Relaxed structures: amorphous Fe40Ni39Hf11B10

A learned potential made each cell by melting and quenching, and DFT then relaxed it at 0 K.

A cell of the glass, with its volume free (10 B, 40 Fe, 11 Hf and 39 Ni atoms), relaxed in r2SCAN:
100
Lattice="10.5739 0 0 0 10.5739 0 0 0 10.5739" pbc="T T T"
Fe 9.769 1.62 0.016
Fe 4.148 8.357 0.192
Fe 8.27 7.883 0.396
Fe 6.104 6.974 0.825
Fe 0.665 10.397 0.934
Ni 0.073 3.839 1.027
Fe 6.486 4.185 0.966
Ni 0.777 6.355 1.081
Ni 6.171 9.702 1.097
Hf 3.527 0.346 1.28
Fe 8.87 5.714 1.297
Ni 3.178 6.327 1.258
Ni 8.854 10.003 1.415
Fe 3.985 3.669 1.564
Ni 5.63 1.614 1.696
Fe 2.043 8.489 1.833
Ni 8.385 3.098 2.007
Ni 2.044 2.574 2.069
Fe 10.362 1.668 2.31
Ni 10.119 8.096 2.416
Ni 4.442 8.443 2.433
Fe 1.665 4.882 2.72
B 10.334 6.129 2.792
Hf 7.289 8.152 2.922
B 10.21 10.185 2.955
Fe 7.412 5.11 3.095
Hf 4.806 5.908 3.07
Ni 1.697 0.392 3.176
Hf 7.783 0.818 3.173
Ni 5.753 3.285 3.179
Fe 5.438 10.349 3.362
Ni 3.802 1.629 3.543
Ni 9.845 4.462 3.749
B 9.562 2.501 4.025
Fe 3.359 3.844 4.05
Ni 1.105 2.664 4.202
Ni 9.012 6.753 4.249
B 2.597 5.738 4.338
B 5.154 8.278 4.282
Fe 1.014 8.982 4.252
Ni 0.85 6.554 4.386
Ni 3.123 7.638 4.352
Ni 9.024 9.273 4.415
Ni 7.749 3.117 4.473
Fe 10.343 0.749 4.774
Ni 6.471 6.598 4.805
Hf 3.486 10.155 5.05
Ni 5.783 1.399 5.177
Fe 5.723 4.232 5.243
Fe 6.565 9.559 5.352
Fe 8.075 5.049 5.695
Ni 8.178 1.155 5.778
Fe 3.911 5.525 5.832
Fe 3.753 2.512 5.933
Ni 9.763 3.072 6.008
Ni 10.351 7.999 6.036
Hf 1.432 4.406 6.062
Fe 5.045 7.66 6.254
Ni 7.899 7.524 6.387
Fe 0.956 10.105 6.399
Ni 1.415 1.86 6.485
Ni 10.062 5.853 6.635
Fe 6.838 2.883 6.835
B 10.124 1.316 6.875
Hf 2.258 7.66 6.876
Hf 8.926 9.79 7.069
Ni 4.837 9.871 7.194
Fe 6.274 5.651 7.395
B 6.574 8.724 7.357
Ni 2.835 0.299 7.646
Fe 4.483 4.073 7.621
Fe 6.789 0.404 7.719
B 8.345 6.065 7.687
B 4.17 6.275 7.689
Ni 8.556 4.178 7.933
Fe 4.851 1.689 7.95
Ni 2.437 5.31 8.233
Ni 8.735 1.776 8.287
Fe 2.548 2.779 8.379
Ni 0.442 8.627 8.353
Fe 0.551 0.59 8.624
Ni 0.194 3.183 8.557
Fe 4.806 7.994 8.588
Fe 8.769 7.746 8.693
Ni 6.492 3.503 9.101
Hf 10.431 5.731 9.262
Fe 6.832 9.066 9.418
B 3.203 1.082 9.463
Ni 9.148 10.073 9.621
Ni 4.823 10.454 9.586
Fe 7.503 5.809 9.701
Fe 2.237 7.199 9.747
Fe 2.295 9.667 9.724
Hf 4.655 5.417 9.904
Ni 4.448 2.554 10.156
Fe 8.655 3.661 10.228
Hf 7.104 1.243 10.382
Fe 1.596 1.931 10.479
Fe 2.119 4.426 10.569
Fe 0.052 8.308 10.572

A cell of the glass, with its volume free (10 B, 40 Fe, 11 Hf and 39 Ni atoms), relaxed in r2SCAN:
100
Lattice="10.569 0 0 0 10.569 0 0 0 10.569" pbc="T T T"
Ni 2.6 4.096 0.163
Fe 1.964 9.912 0.299
Fe 8.224 7.229 0.432
Ni 8.497 4.753 0.459
Fe 0.144 8.059 0.595
Fe 4.847 4.369 0.729
Fe 4.31 6.734 0.875
B 2.307 7.904 0.946
Fe 3.994 9.017 1.3
Hf 6.361 0.051 1.353
Fe 0.391 5.573 1.447
Fe 0.112 0.839 1.757
Ni 4.548 2.199 1.75
Ni 6.523 5.925 1.766
Fe 9.005 9.36 1.92
Ni 2.948 0.588 2.005
B 9.47 7.21 1.986
Ni 9.762 3.233 2.057
Hf 7.055 3.311 2.081
Hf 1.927 2.937 2.223
Ni 2.828 5.344 2.168
Ni 6.085 8.255 2.397
Fe 1.264 9.432 2.408
Ni 8.903 5.466 2.715
Ni 8.433 1.243 2.839
Ni 2.445 7.487 3.066
Ni 4.87 4.13 3.246
Fe 4.619 6.577 3.359
Ni 5.984 1.389 3.543
Ni 10.564 7.588 3.486
Ni 0.68 4.703 3.634
Fe 8.067 7.631 3.634
Hf 4.038 9.691 3.8
Fe 7.182 9.888 3.911
Ni 1.57 0.9 4.012
Fe 9.883 10.171 3.999
Fe 6.879 5.511 4.06
Fe 3.729 2.075 4.175
Fe 10.274 2.298 4.271
Ni 8.378 3.548 4.277
B 1.637 3.058 4.574
Fe 2.958 4.705 4.586
Ni 1.488 9.097 4.693
Fe 5.789 8.007 4.928
Fe 9.495 5.652 5.011
Ni 1.293 6.575 5.166
Fe 8.182 1.048 5.405
Fe 3.433 7.499 5.439
Hf 6.1 3.097 5.492
Fe 5.157 5.607 5.621
Fe 5.662 0.337 5.664
Ni 2.981 0.23 5.89
B 7.84 4.81 5.881
Hf 9.796 8.155 6.006
Fe 0.699 4.317 6.092
Ni 7.434 6.796 6.082
Hf 0.238 0.578 6.392
Fe 7.186 9.179 6.356
Fe 9.133 3.272 6.596
Hf 2.628 2.666 6.688
Ni 3.009 5.644 6.832
Ni 1.818 8.75 6.881
Fe 4.415 9.186 6.912
Ni 4.684 1.407 7.42
Fe 9.169 5.793 7.398
Fe 4.644 4.052 7.458
Fe 5.254 7.141 7.601
Fe 6.827 4.991 7.697
Fe 0.973 6.445 7.65
B 3.089 7.471 7.805
Ni 8.845 9.742 7.85
Ni 8.693 1.377 7.952
B 0.255 9.266 8.015
B 0.012 4.389 8.062
Fe 6.713 2.543 8.155
Hf 2.568 0.103 8.46
Fe 0.344 2.297 8.49
Ni 7.441 7.68 8.454
Ni 1.897 4.309 8.551
Hf 6.188 10.286 8.795
Fe 8.806 3.829 8.89
Ni 9.745 7.838 8.892
Fe 3.973 5.65 9.135
Ni 1.556 8.278 9.181
Fe 3.812 2.689 9.342
B 5.504 4.052 9.313
B 8.337 6.031 9.277
Fe 3.95 8.39 9.538
Ni 0.006 10.565 9.54
Ni 10.321 5.723 9.658
Ni 6.402 5.834 9.919
B 7.045 3.769 10.08
Ni 8.276 9.518 10.19
Ni 1.794 1.707 10.423
Ni 5.943 2.147 10.406
Ni 2.012 6.338 10.422
Ni 4.147 0.51 10.494
Hf 8.628 1.647 10.501
Fe 0.245 3.581 10.476
Ni 6.099 8.28 10.522

A cell of the glass, with its volume free (10 B, 40 Fe, 11 Hf and 39 Ni atoms), relaxed in r2SCAN:
100
Lattice="10.5694 0 0 0 10.5694 0 0 0 10.5694" pbc="T T T"
Fe 5.719 8.17 0.035
B 9.852 2.234 0.092
Fe 2.393 8.792 0.063
Fe 4.5 10.295 0.074
Fe 0.243 0.121 0.173
Ni 5.583 3.917 0.242
Ni 1.121 6.279 0.208
Fe 8.456 9.28 0.363
Fe 10.101 4.413 0.578
Ni 3.101 4.589 0.591
Ni 9.169 6.905 0.728
Fe 6.664 0.048 1.119
Ni 4.702 6.538 1.33
Ni 8.954 0.819 1.517
Fe 2.338 0.373 1.559
B 8.962 2.866 1.639
B 4.414 3.638 1.778
Fe 4.8 1.362 1.856
Fe 0.353 2.24 1.902
Fe 8.142 4.782 1.885
Ni 6.907 2.506 2.023
Fe 10.245 8.905 2.028
Fe 1.266 4.499 2.16
Hf 2.249 7.066 2.175
Ni 2.742 2.691 2.275
B 0.387 0.302 2.395
Ni 5.868 4.897 2.452
Hf 7.231 7.281 2.456
Hf 4.529 9.19 2.467
Fe 10.141 6.223 2.642
Ni 7.701 9.778 2.953
Ni 3.509 4.909 3.124
Fe 9.782 3.908 3.344
Fe 8.525 1.884 3.716
Fe 5.096 2.905 3.679
Ni 3.393 1.04 3.788
Ni 4.875 6.754 3.794
Fe 1.688 9.906 3.805
Ni 9.805 10.441 3.93
Fe 5.927 0.618 3.956
Ni 7.318 4.177 4.09
Ni 0.498 7.747 4.118
Fe 0.833 2.019 4.195
Fe 2.949 7.915 4.404
Ni 8.727 8.25 4.438
Fe 6.14 8.761 4.665
Ni 2.879 3.192 4.828
Hf 1.388 5.268 4.817
Fe 8.923 5.865 4.822
Fe 4.008 9.883 5.099
Fe 4.975 4.694 5.195
Ni 7.773 10.551 5.234
Fe 6.67 6.53 5.434
Fe 7.139 2.388 5.618
Fe 9.296 3.72 5.765
B 10.024 7.264 5.835
Fe 0.051 9.422 5.88
B 2.193 9.387 5.93
B 7.266 4.507 6.047
Ni 2.028 0.853 6.057
Hf 4.531 1.913 6.242
Ni 1.483 7.512 6.307
Hf 9.7 1.215 6.477
Hf 4.133 7.297 6.503
Ni 1.005 3.169 6.562
Hf 7.973 8.626 6.83
Ni 0.063 5.56 6.939
Fe 5.544 9.823 6.866
Ni 3.359 4.467 7.107
B 3.398 10.076 7.091
B 2.099 5.927 7.281
Fe 5.796 5.167 7.432
Fe 8.193 5.879 7.372
Ni 7.144 0.873 7.483
Ni 10.157 7.766 7.75
Fe 7.178 3.264 7.922
Fe 1.368 9.671 7.973
Ni 2.6 2.25 8.123
Ni 6.017 7.49 8.226
Fe 4.549 0.72 8.507
Hf 9.719 3.637 8.519
Ni 9.545 9.906 8.518
Ni 4.872 3.283 8.582
Ni 0.371 1.381 8.742
Ni 1.849 7.365 8.691
Ni 3.967 8.906 8.721
Ni 1.491 4.856 8.852
B 3.077 3.789 9.248
Ni 8.24 7.816 9.203
Fe 6.662 9.796 9.172
Ni 9.844 6.022 9.259
Hf 3.926 6.179 9.422
Fe 8.479 1.072 9.478
Ni 2.409 0.39 9.647
Fe 6.136 1.695 9.993
Hf 7.201 5.648 9.972
Ni 0.064 8.376 10.101
Fe 1.407 2.824 10.402
Fe 3.743 2.218 10.507
Ni 7.948 3.187 10.478

A cell of the glass, with its volume free (10 B, 40 Fe, 11 Hf and 39 Ni atoms), relaxed in r2SCAN:
100
Lattice="10.5622 0 0 0 10.5622 0 0 0 10.5622" pbc="T T T"
Ni 0.036 3.067 0.148
Fe 10.006 0.589 0.216
Ni 3.551 2.777 0.215
Hf 4.145 5.427 0.501
Fe 8.073 2.677 0.736
Ni 5.717 9.365 0.706
Fe 10.48 7.303 0.804
Ni 3.516 0.423 1.138
Fe 7.622 0.37 1.245
Ni 2.058 6.557 1.445
Fe 3.738 8.322 1.435
Hf 1.352 9.484 1.418
Fe 1.533 1.949 1.528
Ni 6.778 4.817 1.613
Ni 5.614 7.01 1.848
Fe 7.473 8.468 1.915
B 3.501 2.194 2.126
Ni 9.486 9.549 2.063
Hf 0.161 4.677 2.242
Ni 8.552 6.416 2.152
Ni 2.636 4.141 2.256
Fe 5.03 3.576 2.521
Fe 6.985 2.296 2.805
Hf 9.765 1.588 2.867
B 9.964 7.75 2.91
Hf 5.018 0.48 3.083
Fe 3.699 6.311 3.231
Ni 8.338 4.108 3.316
Fe 2.267 0.587 3.355
B 1.344 2.799 3.472
Ni 1.21 7.29 3.466
Ni 7.659 10.459 3.53
Fe 5.802 8.668 3.612
Ni 3.281 8.783 3.669
Hf 6.655 6.075 3.953
Fe 3.37 2.637 4.145
Ni 8.438 8.317 4.076
Fe 0.111 9.989 4.159
Fe 9.62 6.017 4.312
Ni 10.217 3.451 4.643
Ni 4.636 4.733 4.821
Ni 8.064 1.955 4.923
Fe 5.685 2.65 4.934
Hf 1.833 4.853 4.854
Ni 4.56 7.357 5.212
Ni 1.34 1.623 5.26
B 4.464 9.456 5.311
Fe 6.169 0.307 5.416
Ni 10.533 8.051 5.425
B 9.912 1.497 5.487
Ni 2.267 7.164 5.587
Ni 2.238 9.655 5.562
Fe 8.663 10.193 5.744
Fe 3.802 0.926 5.842
Fe 6.469 8.593 5.933
Fe 8.358 7.108 6.052
Hf 8.127 4.209 6.211
Ni 6.239 6.12 6.491
Fe 3.148 3.254 6.592
Fe 10.422 5.894 6.625
Fe 0.614 3.266 6.832
Fe 3.903 5.649 6.798
Fe 0.257 10.502 6.75
Ni 5.513 3.839 7.04
Ni 8.831 1.737 7.242
Fe 6.311 1.731 7.334
B 1.848 1.616 7.355
Ni 1.212 8.108 7.433
Fe 3.67 8.003 7.463
Fe 4.945 10.101 7.541
Ni 9.339 8.591 7.584
Ni 7.34 10.164 7.817
Fe 2.379 10.23 7.856
Fe 1.864 5.561 7.952
Fe 8.331 6.219 8.206
Ni 6.629 7.878 8.181
Ni 3.781 1.664 8.33
B 9.361 10.477 8.331
Fe 10.041 4.311 8.449
Ni 0.119 1.505 8.654
Ni 7.524 3.495 8.653
Ni 3.927 4.196 8.81
Fe 5.968 5.494 8.751
B 3.727 6.261 8.765
Fe 1.854 3.139 8.972
Ni 10.454 6.898 9.041
Fe 0.52 9.444 9.272
B 5.895 9.376 9.266
B 9.175 2.738 9.406
Fe 8.088 1.09 9.502
Ni 4.807 7.602 9.745
Fe 3.647 9.67 9.732
Fe 2.278 7.588 9.75
Ni 1.952 0.888 9.987
Hf 8.424 8.817 9.98
Hf 5.557 1.172 10.158
Fe 1.241 5.148 10.262
Ni 5.873 3.664 10.36
Hf 8.753 5.143 10.5
Ni 6.921 6.83 10.54
